Relaxed point defects in CsScO2 (P63/mmc)

Each is one defect in a periodic cell, named by the atoms that it adds and removes. Nearby atoms may have rearranged, and its site needn't be the most stable one. Unless it was free, the lattice is the bulk crystal's, which may come from another functional.

One interstitial Cs atom (Cs19O36Sc18, charge +1), loosely relaxed in r2SCAN:
73
Lattice="10.004 0 0 5.002 8.6637 0 0 0 13.4002" pbc="T T T"
O 10.176 2.388 0.894
O 11.74 4.774 0.929
O 13.042 7.323 0.873
O 6.636 7.713 0.941
O 3.405 1.895 0.98
O 6.753 1.871 0.962
O 5.062 4.759 0.978
O 8.362 4.813 0.987
O 10.02 7.676 0.988
Cs 9.075 0.537 1.904
Cs 5.063 0.95 3.198
Cs 3.362 3.839 3.221
Cs 6.723 3.807 3.165
Cs 10.036 3.807 3.336
Cs 8.378 6.729 3.251
Cs 11.738 6.754 3.311
Cs 1.782 0.966 3.652
Cs 5.063 6.653 3.676
Cs 8.141 1.093 4.566
O 3.311 1.959 5.73
O 4.96 4.818 5.732
O 8.296 4.788 5.66
O 11.657 4.824 5.682
O 6.656 7.711 5.707
O 10.006 7.748 5.662
O 10.15 1.961 5.784
O 13.372 7.568 5.786
O 6.421 2.053 5.895
Sc 3.332 0.003 6.738
Sc 4.884 2.958 6.747
Sc 6.672 5.778 6.741
Sc 9.981 5.791 6.688
Sc 11.663 2.932 6.757
Sc 13.292 5.764 6.751
Sc 8.279 3.047 6.895
Sc 5.061 8.631 6.862
Sc 11.501 8.637 6.894
O 8.307 0.986 7.73
O 8.335 6.74 7.718
O 1.676 0.929 7.818
O 3.274 3.884 7.825
O 9.952 3.915 7.79
O 11.589 6.75 7.79
O 5.038 6.751 7.815
O 4.932 0.89 7.859
O 6.702 3.946 7.854
Cs 6.71 7.666 9.918
Cs 3.35 1.912 10.032
Cs 10.015 1.927 9.997
Cs 5.016 4.792 10.026
Cs 11.676 4.802 10.019
Cs 13.333 7.674 9.995
Cs 6.686 1.904 10.091
Cs 8.336 4.836 10.075
Cs 9.984 7.674 10.075
O 1.773 0.913 12.203
O 10.003 3.926 12.175
O 5.102 6.659 12.195
O 11.601 6.695 12.176
O 5.043 0.912 12.297
O 3.445 3.78 12.253
O 6.732 3.832 12.297
O 8.354 6.727 12.332
O 8.507 0.865 12.36
Sc 5.277 8.493 12.939
Sc 5.085 2.836 13.329
Sc 1.787 2.92 13.314
Sc 8.44 2.973 13.267
Sc 3.364 5.645 13.308
Sc 10.052 5.743 13.306
Sc 11.644 8.528 13.264
Sc 6.731 5.718 13.354
Sc 8.411 8.635 13.358
